Relaxed surfaces of TiVO3 (R-3)

Miller indices refer to the conventional cell with roughly a = 5.1 Å, c = 13.9 Å. A slab's termination, or an adsorbate's site, needn't be the most stable one. Unless it was free, the lattice is the bulk crystal's, which may come from another functional.

A (0001) slab (12 O, 4 Ti and 4 V atoms), relaxed in r2SCAN:
20
Lattice="5.0526 0 0 -2.5263 4.3757 0 0 0 23.6726" pbc="T T F"
V 0 0 7.827
O 3.245 0.042 8.408
O 0.94 1.545 8.408
O 3.394 2.789 8.408
Ti 0 2.917 9.299
Ti 2.526 1.459 9.685
O -0.85 1.578 10.628
O 1.584 2.851 10.628
O -0.735 4.322 10.628
V 0 0 11.677
V 0 2.917 11.997
O 3.468 0.067 13.045
O 0.85 1.339 13.045
O 3.261 2.97 13.045
Ti 2.526 1.459 13.988
Ti 0 0 14.374
O 1.659 0.129 15.265
O 4.112 1.372 15.265
O 1.808 2.875 15.265
V 0 2.917 15.846

A (0001) slab with H added as an adsorbate (1 H, 36 O, 12 Ti and 12 V atoms, net moment 1 μB), relaxed in r2SCAN with the first 30 atoms held:
61
Lattice="0 8.7514 0 -7.579 4.3757 0 0 0 23.6726" pbc="T T F"
V 0 0 6.577
V -2.526 4.376 6.577
V -5.053 8.751 6.577
O -1.659 2.789 7.158
O -4.334 4.418 7.158
O -6.638 5.921 7.158
O -1.586 5.921 7.158
O -4.185 7.165 7.158
O -6.861 8.794 7.158
O -1.808 8.794 7.158
O -4.112 10.296 7.158
O -6.711 11.54 7.158
Ti -5.053 2.917 8.049
Ti 0 2.917 8.049
Ti -2.526 7.293 8.049
Ti -2.526 1.459 8.435
Ti -5.053 5.834 8.435
Ti 0 5.834 8.435
O -0.85 1.578 9.378
O -3.468 2.851 9.378
O -5.787 4.322 9.378
O -0.735 4.322 9.378
O -3.376 5.954 9.378
O -5.995 7.226 9.378
O -0.942 7.226 9.378
O -3.261 8.698 9.378
O -5.902 10.33 9.378
V 0 0 10.427
V -2.526 4.376 10.427
V -5.053 8.751 10.427
V -5.053 2.917 10.746
V 0 2.917 10.747
V -2.526 7.293 10.751
O -1.797 2.969 11.789
O -4.111 4.441 11.795
O -6.725 5.711 11.789
O -1.677 5.711 11.799
O -4.321 7.348 11.798
O -6.636 8.824 11.789
O -1.581 8.82 11.799
O -4.204 10.091 11.795
O -6.844 11.723 11.795
Ti -2.528 1.459 12.732
Ti -5.052 5.833 12.732
Ti -7.578 10.212 12.732
Ti -7.572 4.374 13.132
Ti -2.531 4.371 13.131
Ti -5.054 8.759 13.131
O -0.916 1.407 13.997
O -3.251 2.873 14.007
O -5.915 4.5 14.007
O -0.85 4.465 13.996
O -3.466 5.75 14.013
O -5.814 7.255 13.996
O -0.72 7.25 14.014
O -3.392 8.879 14.013
O -5.992 10.132 14.006
V -5.053 2.918 14.626
V 0 2.917 14.65
V -2.526 7.293 14.615
H -7.577 7.293 16.307

A (0001) slab with H added as an adsorbate (1 H, 36 O, 12 Ti and 12 V atoms, net moment 3 μB), relaxed in r2SCAN with the first 30 atoms held:
61
Lattice="0 8.7514 0 -7.579 4.3757 0 0 0 23.6726" pbc="T T F"
V 0 0 6.577
V -2.526 4.376 6.577
V -5.053 8.751 6.577
O -1.659 2.789 7.158
O -4.334 4.418 7.158
O -6.638 5.921 7.158
O -1.586 5.921 7.158
O -4.185 7.165 7.158
O -6.861 8.794 7.158
O -1.808 8.794 7.158
O -4.112 10.296 7.158
O -6.711 11.54 7.158
Ti -5.053 2.917 8.049
Ti 0 2.917 8.049
Ti -2.526 7.293 8.049
Ti -2.526 1.459 8.435
Ti -5.053 5.834 8.435
Ti 0 5.834 8.435
O -0.85 1.578 9.378
O -3.468 2.851 9.378
O -5.787 4.322 9.378
O -0.735 4.322 9.378
O -3.376 5.954 9.378
O -5.995 7.226 9.378
O -0.942 7.226 9.378
O -3.261 8.698 9.378
O -5.902 10.33 9.378
V 0 0 10.427
V -2.526 4.376 10.427
V -5.053 8.751 10.427
V -5.062 11.662 10.749
V -7.562 7.325 10.754
V -2.523 7.279 10.759
O -1.564 8.857 11.712
O -1.781 2.97 11.785
O -4.106 4.437 11.804
O -6.72 5.726 11.751
O -4.297 7.364 11.842
O -6.634 8.832 11.839
O -4.278 10.062 11.816
O -6.861 11.663 11.778
O -1.678 5.713 11.866
Ti -2.557 10.187 12.641
Ti -5.07 5.823 12.717
Ti -0.007 5.872 12.863
Ti -7.536 13.09 13.015
Ti -2.463 4.321 13.138
Ti -5.055 8.732 13.181
O -3.245 2.855 13.995
O -0.826 4.312 14.027
O -5.911 4.53 13.986
O -3.475 5.727 14.047
O -5.907 7.223 13.98
O -0.792 7.329 14.131
O -3.337 8.876 14.075
O -5.99 10.132 14.07
H -3.007 6.563 14.183
V -0.119 2.622 14.617
V -5.048 2.944 14.61
V -1.61 8.913 14.771
O -0.833 1.374 15.787

A (0001) slab with N added as an adsorbate (1 N, 36 O, 12 Ti and 12 V atoms, net moment 3 μB), relaxed in r2SCAN with the first 30 atoms held:
61
Lattice="0 8.7514 0 -7.579 4.3757 0 0 0 23.6726" pbc="T T F"
V 0 0 6.577
V -2.526 4.376 6.577
V -5.053 8.751 6.577
O -1.659 2.789 7.158
O -4.334 4.418 7.158
O -6.638 5.921 7.158
O -1.586 5.921 7.158
O -4.185 7.165 7.158
O -6.861 8.794 7.158
O -1.808 8.794 7.158
O -4.112 10.296 7.158
O -6.711 11.54 7.158
Ti -5.053 2.917 8.049
Ti 0 2.917 8.049
Ti -2.526 7.293 8.049
Ti -2.526 1.459 8.435
Ti -5.053 5.834 8.435
Ti 0 5.834 8.435
O -0.85 1.578 9.378
O -3.468 2.851 9.378
O -5.787 4.322 9.378
O -0.735 4.322 9.378
O -3.376 5.954 9.378
O -5.995 7.226 9.378
O -0.942 7.226 9.378
O -3.261 8.698 9.378
O -5.902 10.33 9.378
V 0 0 10.427
V -2.526 4.376 10.427
V -5.053 8.751 10.427
V 0 2.917 10.748
V -2.526 7.293 10.749
V -5.053 2.917 10.753
O -1.792 2.97 11.792
O -4.106 4.444 11.794
O -6.729 5.715 11.792
O -1.671 5.709 11.785
O -4.325 7.344 11.785
O -6.638 8.818 11.792
O -1.583 8.826 11.785
O -4.204 10.085 11.794
O -6.849 11.725 11.794
Ti -2.528 1.46 12.731
Ti -5.053 5.832 12.73
Ti -7.577 10.211 12.731
Ti -7.578 4.387 13.133
Ti -2.517 4.369 13.133
Ti -5.063 8.747 13.133
O -0.938 1.384 13.997
O -3.248 2.873 14.007
O -5.916 4.502 14.007
O -0.858 4.496 13.996
O -3.44 5.776 13.991
O -5.782 7.247 13.996
O -0.755 7.26 13.991
O -3.383 8.843 13.992
O -5.993 10.128 14.007
V -5.053 2.918 14.633
V 0 2.917 14.645
V -2.527 7.293 14.653
N -2.526 7.292 16.198

A (0001) slab with N added as an adsorbate (1 N, 36 O, 12 Ti and 12 V atoms, net moment 3 μB), relaxed in r2SCAN with the first 30 atoms held:
61
Lattice="0 8.7514 0 -7.579 4.3757 0 0 0 23.6726" pbc="T T F"
V 0 0 6.577
V -2.526 4.376 6.577
V -5.053 8.751 6.577
O -1.659 2.789 7.158
O -4.334 4.418 7.158
O -6.638 5.921 7.158
O -1.586 5.921 7.158
O -4.185 7.165 7.158
O -6.861 8.794 7.158
O -1.808 8.794 7.158
O -4.112 10.296 7.158
O -6.711 11.54 7.158
Ti -5.053 2.917 8.049
Ti 0 2.917 8.049
Ti -2.526 7.293 8.049
Ti -2.526 1.459 8.435
Ti -5.053 5.834 8.435
Ti 0 5.834 8.435
O -0.85 1.578 9.378
O -3.468 2.851 9.378
O -5.787 4.322 9.378
O -0.735 4.322 9.378
O -3.376 5.954 9.378
O -5.995 7.226 9.378
O -0.942 7.226 9.378
O -3.261 8.698 9.378
O -5.902 10.33 9.378
V 0 0 10.427
V -2.526 4.376 10.427
V -5.053 8.751 10.427
V -0.021 2.903 10.761
V -2.54 7.278 10.756
V -5.176 11.72 11.059
O -3.986 4.483 11.547
O -7.075 11.535 11.577
O -6.77 5.717 11.724
O -1.831 2.933 11.818
O -1.733 5.621 11.754
O -4.329 7.354 11.801
O -6.627 8.744 11.834
O -1.579 8.803 11.799
O -4.249 10.094 11.857
Ti -5.114 5.783 12.737
Ti -0.075 5.714 12.808
Ti -2.47 10.121 12.852
O -5.571 3.841 12.963
Ti -5.081 8.69 13.15
Ti -7.5 13.032 13.067
Ti -2.506 4.251 13.211
O -0.772 7.183 13.942
O -0.937 4.512 13.993
O -3.545 5.631 13.971
O -3.392 8.8 14.017
O -6.003 10.119 14.037
O -0.909 1.298 14.058
O -3.338 2.82 14.08
O -5.726 7.171 14.113
V -2.558 7.169 14.552
V -5.2 11.741 14.601
V -6.846 5.929 14.894
N -6.202 4.358 15.324
